Relaxed point defects in CeTaC2 (Pnma)

Each is one defect in a periodic cell, named by the atoms that it adds and removes. Nearby atoms may have rearranged, and its site needn't be the most stable one. Unless it was free, the lattice is the bulk crystal's, which may come from another functional.

One interstitial He atom (C16Ce8HeTa8), relaxed in r2SCAN with the lattice free:
33
Lattice="5.9102 0 11.2624 -0.0187 3.4965 -11.2525 0.0373 0 22.5051" pbc="T T T"
Ta 0.492 2.72 -6.859
C 1.68 2.642 -0.2
Ta 3.466 2.632 1.183
Ce 0.488 0.897 1.546
C 2.021 2.614 2.823
C 4.951 2.664 2.762
Ce 3.452 0.897 4.039
Ta 0.51 2.571 4.393
C 1.366 0.897 5.474
C 4.652 2.662 5.856
Ce 2.521 2.581 7.266
C 3.945 0.897 8.412
C 0.995 0.897 8.489
Ce 5.462 2.645 9.675
Ta 2.48 0.897 10.067
C 1.699 2.65 11.052
C 4.246 0.897 11.449
Ta 3.485 2.66 12.435
Ce 0.502 0.897 12.839
C 4.969 2.628 14.015
C 2.04 2.677 14.076
Ce 3.441 0.897 15.196
C 1.097 0.897 16.447
C 4.671 2.629 17.109
He 2.997 0.897 17.398
Ta 5.471 0.897 18.11
Ce 2.54 2.71 18.518
C 1.029 0.897 19.671
C 3.966 0.897 19.678
Ce 5.48 2.647 20.927
Ta 2.5 0.897 21.289
C 4.29 0.897 22.688
Ta 5.47 0.897 29.313
